Relaxed surfaces of InCuMgBeTe4 (I-4)

Miller indices refer to the conventional cell with roughly a = 6.2 Å, c = 12.1 Å. A slab's termination, or an adsorbate's site, needn't be the most stable one. Unless it was free, the lattice is the bulk crystal's, which may come from another functional.

A (110) slab (3 Be, 3 Cu, 3 In, 3 Mg and 12 Te atoms), relaxed in r2SCAN+rVV10 with the first 8 atoms held:
24
Lattice="7.4151 0 0 -2.2708 7.0589 0 0 0 25.593" pbc="T T F"
Te 0.109 2.794 11.537
In 0 0 11.733
Cu 2.572 3.529 11.733
Te 2.518 6.099 11.93
Te 3.715 2.454 13.778
Be 3.708 0 13.917
Mg -1.135 3.529 13.917
Te -0.897 6.3 14.056
Te 2.598 6.299 6.997
Te -0.237 2.605 7.42
In 2.202 3.758 7.903
Cu 6.969 0.157 7.993
Te -1.078 5.973 9.439
Be -1.119 3.509 9.507
Mg 1.528 7.02 9.46
Te 3.979 2.719 9.738
Te 2.748 6.33 15.859
In 2.527 3.559 16.093
Te -0.073 2.516 16.295
Cu -2.127 6.95 16.259
Mg 3.223 0.17 17.732
Be 5.924 3.802 17.744
Te 3.836 2.796 18.444
Te -1.316 5.999 18.511

A (100) slab (4 Be, 4 Cu, 4 In, 4 Mg and 16 Te atoms), relaxed in r2SCAN+rVV10:
32
Lattice="6.1762 0 0 0 11.9852 0 0 0 26.7737" pbc="T T F"
Te 5.153 11.352 7.112
Te 1.133 1.183 7.496
In 4.081 4.971 8.636
Cu 3.228 0.064 8.733
Mg 5.783 9.584 9.095
Be 0.312 2.539 9.232
Te 1.353 4.495 10.078
Te 4.534 1.671 10.273
Te 4.504 7.537 10.346
Te 1.899 10.463 10.344
Cu 6.107 5.998 11.7
Be 3.149 8.931 11.825
In 0.042 0.027 11.886
Mg 2.895 3.164 11.976
Te 1.576 7.522 13.05
Te 4.863 4.469 13.415
Te 4.401 10.462 13.359
Te 1.513 1.529 13.724
Mg 0.193 9.156 14.797
Be 6.115 2.938 14.949
In 3.046 6.02 14.887
Cu 3.158 0.006 15.074
Te 4.76 1.544 16.427
Te 1.189 4.47 16.429
Te 4.731 7.663 16.501
Te 1.735 10.488 16.695
Be 2.776 8.531 17.542
Mg 3.482 3.591 17.679
Cu 6.036 6.056 18.041
In 5.184 10.964 18.138
Te 1.955 7.175 19.277
Te 4.112 5.36 19.662

A (102) slab (5 Be, 5 Cu, 5 In, 5 Mg and 20 Te atoms), relaxed in r2SCAN+rVV10 with the first 8 atoms held:
40
Lattice="6.1762 0 0 0 17.2113 0 0 0 23.2715" pbc="T T F"
Te 4.395 10.615 11.523
Te 4.673 15.141 11.471
Te 4.869 1.951 11.579
Cu 0 4.173 11.593
Mg 0 8.476 11.593
In 0 12.779 11.593
Be 0 17.081 11.593
Te 4.592 6.196 11.801
Te 4.326 15.039 6.917
Te 4.626 2.351 7.09
Te 4.74 6.281 7.097
Te 4.31 10.546 7.298
Mg 5.675 12.793 7.82
Be 5.769 4.313 7.882
Cu 5.668 8.504 7.885
In 5.725 17.146 7.859
Te 1.538 8.759 9.323
Be 3.091 10.684 9.346
Cu 3.286 14.947 9.292
Mg 3.075 2.118 9.431
Te 1.366 4.278 9.432
In 3.151 6.5 9.36
Te 1.782 12.802 9.39
Te 1.593 16.968 9.678
Te 1.643 4.273 13.606
Te 1.813 8.389 13.712
Te 1.294 16.957 13.668
In 3.129 1.85 13.823
Be 3.07 6.249 13.761
Cu 3.235 10.571 13.847
Te 1.523 12.568 13.929
Mg 3.161 14.873 13.892
Mg 5.728 4.018 15.337
In 5.738 8.534 15.304
Be 5.769 12.757 15.333
Cu 5.609 16.897 15.373
Te 4.254 6.284 15.922
Te 4.544 10.838 16.074
Te 4.711 14.679 16.129
Te 4.482 1.784 16.234

A (101) slab (6 Be, 6 Cu, 6 In, 6 Mg and 24 Te atoms), relaxed in r2SCAN+rVV10 with the first 22 atoms held:
48
Lattice="7.4151 0 0 -2.2708 11.2303 0 0 0 30.8104" pbc="T T F"
Te -0.109 5.19 12.211
Te 2.463 10.805 12.211
Cu 4.843 4.575 12.66
Cu 0 10.19 12.66
Te 0.897 1.027 13.355
Te 3.469 6.642 13.355
Be 5.978 0.658 14.033
Be 1.135 6.273 14.033
Te 4.897 2.807 14.536
Te 0.054 8.422 14.536
In 2.271 2.356 15.405
In 4.843 7.972 15.405
Te 1.128 4.839 16.028
Te 3.7 10.454 16.028
Mg 5.978 4.055 16.778
Mg 1.135 9.67 16.778
Te 2.162 0.753 17.702
Te 4.734 6.368 17.702
Cu 7.114 0.138 18.15
Cu 2.271 5.753 18.15
Te 5.74 2.205 18.846
Te 0.897 7.82 18.846
Te 3.43 0.143 7.73
Te 6.102 5.503 7.696
Cu 2.193 9.251 8.205
Te 0.091 1.685 8.892
Be 4.229 5.231 8.99
Te 2.642 7.059 9.105
Be -0.788 11.011 9.068
In -0.075 6.663 9.82
In 4.964 1.132 9.877
Te 3.704 3.565 10.586
Te -1.129 9.202 10.556
Mg 1.058 2.857 11.231
Mg 3.679 8.497 11.288
Be -1.433 7.464 19.483
Be 3.432 1.791 19.559
Te 2.253 3.95 20.018
Te 4.858 9.575 20.036
In 2.192 9.214 20.939
In -0.352 3.365 21.026
Te 5.879 5.933 21.417
Te 3.496 0.489 21.614
Mg 0.8 0.115 21.869
Mg 3.16 5.656 21.949
Cu 0.307 6.871 22.672
Te -0.329 2.027 23.37
Te 2.382 7.814 23.416

A (110) slab (5 Be, 5 Cu, 5 In, 5 Mg and 20 Te atoms), relaxed in r2SCAN+rVV10 with the first 16 atoms held:
40
Lattice="7.4151 0 0 -2.2708 7.0589 0 0 0 34.3275" pbc="T T F"
Te 3.715 2.454 13.778
Be 3.708 0 13.917
Mg -1.135 3.529 13.917
Te -0.897 6.3 14.056
Te 2.681 6.323 15.905
Cu 0 0 16.101
In 2.572 3.529 16.101
Te -0.054 2.57 16.297
Te -1.128 5.983 18.146
Mg 3.708 0 18.284
Be -1.135 3.529 18.284
Te 3.946 2.771 18.423
Te 0.109 2.794 20.272
In 0 0 20.468
Cu 2.572 3.529 20.468
Te 2.518 6.099 20.664
Te 2.595 6.301 6.985
Te -0.251 2.609 7.408
In 2.187 3.762 7.896
Cu 6.966 0.16 7.982
Te -1.084 5.974 9.428
Mg 1.517 7.032 9.44
Be 6.28 3.51 9.494
Te 3.959 2.728 9.74
Te 0.088 2.791 11.527
Cu 2.547 3.537 11.745
In -2.259 7.057 11.733
Te 2.519 6.11 11.907
Te 3.684 2.467 22.532
Be 3.712 0.002 22.64
Mg 6.264 3.523 22.644
Te -0.899 6.301 22.82
Te 2.74 6.344 24.6
In 2.502 3.578 24.846
Te -0.094 2.525 25.036
Cu -2.136 6.959 25.017
Mg 3.192 0.183 26.456
Be 5.903 3.808 26.488
Te 3.814 2.803 27.191
Te -1.329 6.001 27.265

A (102) slab (8 Be, 8 Cu, 8 In, 8 Mg and 32 Te atoms), relaxed in r2SCAN+rVV10 with the first 24 atoms held:
64
Lattice="6.1762 0 0 0 17.2113 0 0 0 29.7228" pbc="T T F"
Te 4.592 6.196 11.801
Te 1.585 4.319 13.621
In 3.088 1.957 13.744
Be 3.088 6.259 13.744
Te 1.781 8.341 13.73
Cu 3.088 10.562 13.744
Mg 3.088 14.865 13.744
Te 1.307 17.004 13.673
Te 1.503 12.585 13.951
Te 4.395 6.183 15.823
Te 4.673 10.708 15.772
Mg 0 4.043 15.894
In 0 8.346 15.894
Be 0 12.649 15.894
Te 4.869 14.73 15.88
Cu 0 16.952 15.894
Te 4.592 1.763 16.102
Te 1.585 17.098 17.922
Be 3.088 1.827 18.045
Te 1.781 3.908 18.03
Cu 3.088 6.13 18.045
Mg 3.088 10.432 18.045
Te 1.307 12.572 17.974
In 3.088 14.735 18.045
Te 4.325 15.043 6.913
Te 4.64 2.358 7.082
Te 4.727 6.284 7.116
Te 4.306 10.54 7.261
Mg 5.669 12.783 7.797
Be 5.774 4.324 7.894
Cu 5.668 8.508 7.89
In 5.719 17.149 7.865
Te 1.527 8.769 9.345
Be 3.097 10.682 9.314
Cu 3.279 14.958 9.282
Mg 3.068 2.129 9.404
In 3.139 6.504 9.384
Te 1.786 12.806 9.364
Te 1.357 4.279 9.455
Te 1.595 16.972 9.682
Te 4.353 10.646 11.492
Te 4.69 15.119 11.452
Te 4.861 1.928 11.552
Cu 6.154 4.16 11.622
Mg 6.139 8.5 11.611
In 0.039 12.743 11.577
Be 0.02 17.063 11.609
Te 1.486 8.162 18.288
Te 4.394 1.693 20.109
Te 4.731 6.222 20.052
Be 6.142 8.196 20.246
Te 4.886 10.334 20.169
In 0.051 3.798 20.265
Cu 0.122 12.516 20.3
Mg 0.102 16.834 20.338
Te 4.62 14.528 20.374
Cu 2.534 1.637 21.817
Mg 2.638 5.957 21.783
In 2.628 10.48 21.76
Be 2.694 14.71 21.785
Te 1.162 8.225 22.395
Te 1.448 12.795 22.51
Te 1.641 16.629 22.587
Te 1.393 3.728 22.685
